Relaxed structures from a DFT study of Ru on W's site beside a vacancy of Se in free-standing monolayer 2H-WSe2

They can include metastable forms and reference structures, such as a clean host or a free molecule. Learned potentials proposed many of the starting structures, and made any amorphous part.

A slab (RuSe71W35), relaxed in rev-vdW-DF2:
107
Lattice="19.8263 0 0 -9.9132 17.1701 0 0 0 19" pbc="T T F"
Se 0 1.814 7.737
Se 3.271 1.934 7.847
Se 16.555 1.934 7.848
Se -1.66 4.766 7.808
Se 1.66 4.766 7.808
Se 0 7.651 7.846
Se 9.913 13.341 7.84
Se -8.223 16.194 7.778
Se 8.222 16.194 7.778
Se 6.602 1.918 7.882
Se 9.913 1.918 7.903
Se 13.224 1.918 7.882
Se 4.958 4.768 7.881
Se 8.26 4.769 7.906
Se 11.567 4.769 7.906
Se 14.869 4.768 7.882
Se -3.308 7.624 7.876
Se 3.308 7.624 7.876
Se 6.609 7.626 7.895
Se 9.913 7.624 7.903
Se 13.217 7.626 7.895
Se -4.956 10.486 7.885
Se -1.654 10.499 7.874
Se 1.654 10.499 7.875
Se 4.956 10.486 7.885
Se 8.259 10.483 7.884
Se 11.568 10.483 7.884
Se -6.594 13.341 7.855
Se 6.593 13.341 7.855
Se -3.298 13.356 7.875
Se 0 13.362 7.882
Se 3.298 13.356 7.876
Se -4.941 16.219 7.852
Se -1.648 16.226 7.887
Se 1.649 16.226 7.887
Se 4.941 16.22 7.852
Ru 9.912 17.086 9.323
W -1.482 2.88 9.445
W 1.482 2.881 9.445
W 3.285 0.006 9.497
W 16.542 0.006 9.497
W 4.929 2.862 9.547
W 14.898 2.861 9.548
W -3.279 5.699 9.545
W 0 5.712 9.496
W 3.279 5.7 9.544
W -1.65 8.582 9.546
W 1.65 8.582 9.546
W -8.259 14.333 9.5
W -4.961 14.316 9.542
W 4.961 14.316 9.543
W 8.259 14.333 9.501
W 6.598 0.008 9.556
W 9.913 0.005 9.574
W 13.229 0.008 9.557
W 8.247 2.859 9.581
W 11.579 2.859 9.582
W 6.597 5.722 9.577
W 9.913 5.721 9.588
W 13.229 5.722 9.578
W -4.951 8.578 9.569
W 4.951 8.578 9.568
W 8.259 8.585 9.577
W 11.568 8.585 9.577
W 0 11.449 9.557
W -6.611 11.453 9.558
W -3.304 11.45 9.56
W 3.304 11.45 9.56
W 6.611 11.453 9.558
W 9.913 11.455 9.55
W -1.655 14.314 9.562
W 1.655 14.314 9.563
Se -8.349 16.322 11.105
Se 8.348 16.321 11.106
Se 3.148 1.93 11.153
Se 6.567 1.906 11.248
Se 13.26 1.906 11.248
Se 16.679 1.929 11.154
Se -1.57 4.701 11.201
Se 1.571 4.702 11.201
Se 4.922 4.755 11.239
Se 14.905 4.755 11.239
Se -3.282 7.606 11.232
Se 0 7.603 11.208
Se 3.282 7.606 11.232
Se -4.956 10.497 11.241
Se -1.651 10.486 11.235
Se 1.651 10.486 11.235
Se 4.956 10.497 11.242
Se 8.264 10.51 11.243
Se 11.562 10.51 11.243
Se -6.63 13.389 11.216
Se -3.316 13.364 11.236
Se 0 13.356 11.241
Se 3.316 13.364 11.236
Se 6.63 13.389 11.217
Se 9.913 13.399 11.195
Se -4.994 16.233 11.212
Se -1.665 16.222 11.245
Se 1.665 16.222 11.245
Se 4.994 16.233 11.212
Se 9.913 1.909 11.259
Se 8.249 4.767 11.262
Se 11.577 4.767 11.263
Se 6.599 7.631 11.257
Se 9.913 7.635 11.262
Se 13.228 7.631 11.257

A slab (RuSe71W35, charge -1, net moment 1 μB), relaxed in rev-vdW-DF2:
107
Lattice="19.8263 0 0 -9.9132 17.1701 0 0 0 19" pbc="T T F"
Se 8.169 16.155 7.738
Se 0.011 1.77 7.791
Se 3.308 1.936 7.829
Se 16.556 1.919 7.842
Se -1.653 4.764 7.81
Se 1.661 4.757 7.819
Se -8.233 16.223 7.807
Se -4.935 16.215 7.839
Se 4.928 16.209 7.849
Se 6.613 1.92 7.881
Se 9.919 1.917 7.9
Se 13.227 1.915 7.878
Se 4.966 4.775 7.88
Se 8.266 4.773 7.905
Se 11.572 4.771 7.906
Se 14.875 4.766 7.882
Se -3.305 7.623 7.881
Se 0.001 7.643 7.854
Se 3.305 7.62 7.879
Se 6.612 7.631 7.899
Se 9.917 7.63 7.906
Se 13.221 7.629 7.899
Se -4.957 10.49 7.89
Se -1.656 10.495 7.878
Se 1.65 10.494 7.878
Se 4.95 10.48 7.888
Se 8.26 10.489 7.888
Se 11.568 10.493 7.892
Se 3.289 13.347 7.873
Se 6.58 13.329 7.857
Se -6.602 13.355 7.863
Se -3.301 13.355 7.88
Se -0.004 13.356 7.882
Se 9.913 13.356 7.853
Se -1.648 16.224 7.884
Se 1.644 16.22 7.883
Ru 9.815 16.999 9.338
W 1.55 2.846 9.44
W -1.499 2.871 9.441
W 3.338 0.04 9.497
W 4.942 2.869 9.546
W 14.902 2.854 9.542
W -3.272 5.697 9.546
W -0.002 5.707 9.505
W 3.284 5.699 9.546
W -4.961 14.323 9.546
W 4.945 14.306 9.541
W 8.235 14.335 9.504
W -8.258 14.351 9.513
W 6.621 17.154 9.49
W 6.598 0.002 9.553
W 9.914 0.004 9.571
W 13.22 0.004 9.552
W 8.257 2.861 9.579
W 11.584 2.858 9.578
W 6.604 5.725 9.577
W 9.918 5.723 9.587
W 13.234 5.721 9.577
W -4.948 8.58 9.572
W -1.647 8.581 9.551
W 1.649 8.58 9.55
W 4.947 8.575 9.571
W 8.262 8.591 9.58
W 11.572 8.59 9.581
W -3.304 11.449 9.563
W -0.003 11.445 9.56
W 3.298 11.445 9.562
W 6.604 11.445 9.561
W -6.609 11.462 9.564
W 9.91 11.463 9.556
W -1.654 14.314 9.562
W 1.649 14.309 9.561
Se 16.677 1.912 11.148
Se 8.294 16.282 11.147
Se -8.338 16.356 11.102
Se 3.185 1.933 11.173
Se 6.578 1.906 11.243
Se 13.263 1.903 11.243
Se -1.574 4.689 11.206
Se 1.583 4.684 11.194
Se 14.91 4.747 11.235
Se 4.931 4.76 11.239
Se -3.28 7.602 11.235
Se 0.002 7.597 11.213
Se 3.281 7.601 11.236
Se -4.956 10.5 11.245
Se -1.652 10.484 11.239
Se 1.647 10.483 11.238
Se 4.95 10.492 11.245
Se 8.263 10.514 11.247
Se 11.562 10.517 11.245
Se -6.633 13.401 11.223
Se -3.316 13.365 11.236
Se -0.004 13.354 11.241
Se 3.306 13.358 11.238
Se 6.614 13.378 11.218
Se 9.908 13.412 11.197
Se -4.984 16.234 11.222
Se -1.664 16.223 11.242
Se 1.661 16.218 11.242
Se 4.982 16.227 11.206
Se 9.919 1.908 11.255
Se 8.255 4.768 11.261
Se 11.583 4.765 11.26
Se 6.602 7.633 11.257
Se 9.917 7.638 11.262
Se 13.231 7.631 11.258

A slab (RuSe71W35, charge -2), relaxed in rev-vdW-DF2:
107
Lattice="19.8263 0 0 -9.9132 17.1701 0 0 0 19" pbc="T T F"
Se 8.107 16.104 7.706
Se 3.334 1.951 7.849
Se -1.646 4.779 7.836
Se 0.027 1.707 7.898
Se 6.623 1.922 7.916
Se 9.929 1.917 7.933
Se 13.241 1.913 7.909
Se 16.594 1.91 7.889
Se 1.657 4.746 7.876
Se 4.973 4.783 7.912
Se 8.273 4.773 7.939
Se 11.581 4.77 7.941
Se 14.887 4.761 7.921
Se -3.303 7.627 7.922
Se 0.001 7.65 7.89
Se 3.3 7.615 7.915
Se 6.615 7.631 7.934
Se 9.924 7.63 7.943
Se 13.227 7.629 7.937
Se -4.96 10.496 7.928
Se -1.663 10.498 7.914
Se 1.642 10.493 7.911
Se 4.938 10.468 7.916
Se 8.261 10.487 7.918
Se 11.571 10.498 7.931
Se 3.276 13.339 7.9
Se 6.56 13.303 7.878
Se -6.614 13.368 7.905
Se -3.309 13.359 7.919
Se -0.013 13.354 7.915
Se 9.914 13.36 7.889
Se -8.235 16.248 7.856
Se -4.93 16.213 7.851
Se -1.65 16.225 7.918
Se 1.639 16.215 7.913
Se 4.915 16.2 7.877
Ru 9.728 16.846 9.373
W 3.391 0.072 9.527
W 1.604 2.821 9.49
W -1.456 2.913 9.472
W -0.019 5.723 9.544
W 8.202 14.326 9.522
W 6.633 17.108 9.509
W 9.916 0.003 9.602
W 13.214 -0.001 9.581
W 14.918 2.843 9.572
W 4.954 2.879 9.578
W 8.272 2.861 9.612
W 11.595 2.854 9.611
W -3.262 5.697 9.584
W 3.289 5.7 9.584
W 6.611 5.726 9.611
W 9.925 5.721 9.621
W 13.242 5.719 9.613
W -4.946 8.585 9.61
W -1.644 8.587 9.589
W 1.647 8.584 9.586
W 4.942 8.572 9.604
W 8.266 8.593 9.612
W 11.577 8.592 9.617
W -0.01 11.444 9.595
W 3.292 11.442 9.592
W 6.592 11.427 9.589
W -6.609 11.469 9.603
W -3.307 11.452 9.601
W 9.907 11.464 9.588
W -4.968 14.336 9.582
W -1.656 14.316 9.596
W 1.643 14.304 9.592
W 4.932 14.293 9.565
W -8.258 14.379 9.554
W -3.323 17.166 9.584
Se -8.338 16.411 11.124
Se 3.221 1.94 11.225
Se 16.719 1.894 11.151
Se 1.584 4.686 11.222
Se 6.597 13.359 11.242
Se 9.898 13.418 11.221
Se 4.976 16.216 11.226
Se 8.246 16.217 11.211
Se 6.591 1.908 11.273
Se 9.93 1.906 11.287
Se 13.278 1.897 11.273
Se -1.57 4.701 11.261
Se 14.92 4.736 11.266
Se 4.941 4.766 11.275
Se 8.263 4.766 11.294
Se 11.591 4.761 11.293
Se -3.279 7.605 11.272
Se 0.003 7.606 11.253
Se 3.28 7.6 11.271
Se 6.605 7.635 11.287
Se 9.921 7.638 11.294
Se 13.235 7.629 11.294
Se -4.958 10.506 11.285
Se -1.657 10.488 11.278
Se 1.644 10.486 11.273
Se 4.941 10.484 11.276
Se 8.261 10.514 11.278
Se 11.56 10.523 11.279
Se -6.644 13.417 11.26
Se -3.322 13.373 11.268
Se -0.009 13.354 11.275
Se 3.299 13.353 11.268
Se -4.982 16.238 11.273
Se -1.666 16.226 11.272
Se 1.659 16.214 11.273
